Relaxed crystal structures

YbHg2 (P6/mmm), relaxed in OFR2:
{"group": "P6/mmm", "cell": {"a": 4.87, "c": 3.446}, "sites": [["Yb", "1a", 0, 0, 0], ["Hg", "2d", "1/3", "2/3", 0.5]]}
